Trigonal OsTlBr6 from first principles

OsTlBr6 was built from OsTlCl6 (R-3m; itself a constructed crystal) by replacing Cl by Br.

We optimised the atoms and lattice with plane-wave PBEsol in VASP, keeping the symmetry. We then ran G0W0@r2SCAN (VASP) and r2SCAN (GPAW) on the result.

Computing times, on virtual CPUs of a shared Intel Xeon server
Method | k-points | One run
PBEsol (VASP) | 5×5×5 | not given
r2SCAN (GPAW) | 5×5×5 | 9.4 min on 8 CPUs
HLE17 (VASP) | 5×5×5 | not given
HSE06 (VASP) | 3×3×3 | not given
G0W0@r2SCAN (VASP) | 2×2×2 | not given
evGW@r2SCAN (VASP) | 2×2×2 | not given
One run is the wall time to compute the 16-atom cell from scratch, at fixed geometry with those k-points, plus any analysis of its bands, orbitals and charges, which differs between methods.

The G0W0@r2SCAN gap is rough, as its basis and k-mesh aren't fully converged. Spin-orbit coupling is left out of the properties listed below, though the crystal holds Os and Tl. The formation energy's elemental references include the Br2 molecule. Bulk OsTlBr6 was computed with one antiparallel order, which can lower its symmetry. At its relaxed geometry under PBEsol, the parallel order ends about 115 meV per magnetic atom higher, and no other order was tried.

Property | Method and value
Band gap (eV) | PBEsol gives 0.39, G0W0@r2SCAN gives 1.52, r2SCAN gives 0.71
Formation energy (eV/atom) | PBEsol gives −0.443
Volume per atom (Å³) | PBEsol gives 29.74
Harmonic-mean hole mass (m_e) | PBEsol gives 1.19

In PBEsol the gap is indirect; the valence edge is mainly Br p; the conduction edge is mainly Os d and Br p. evGW@r2SCAN tends to overestimate gaps. The self-consistent evGW@r2SCAN in the program VASP gives a band gap of 1.98 eV. The machine-learned potential MACE-MPA-0 has no result, as it relaxes the parent to another structure.

data_OsTlBr6
_symmetry_space_group_name_H-M 'R-3m'
_symmetry_Int_Tables_number 166
_cell_length_a 9.924
_cell_length_b 9.924
_cell_length_c 8.368
_cell_angle_alpha 90
_cell_angle_beta 90
_cell_angle_gamma 120
loop_
_atom_site_label
_atom_site_fract_x
_atom_site_fract_y
_atom_site_fract_z
Br1 0.4351 0.2176 0.0039
Os1 0 0 0.5
Tl1 0 0 0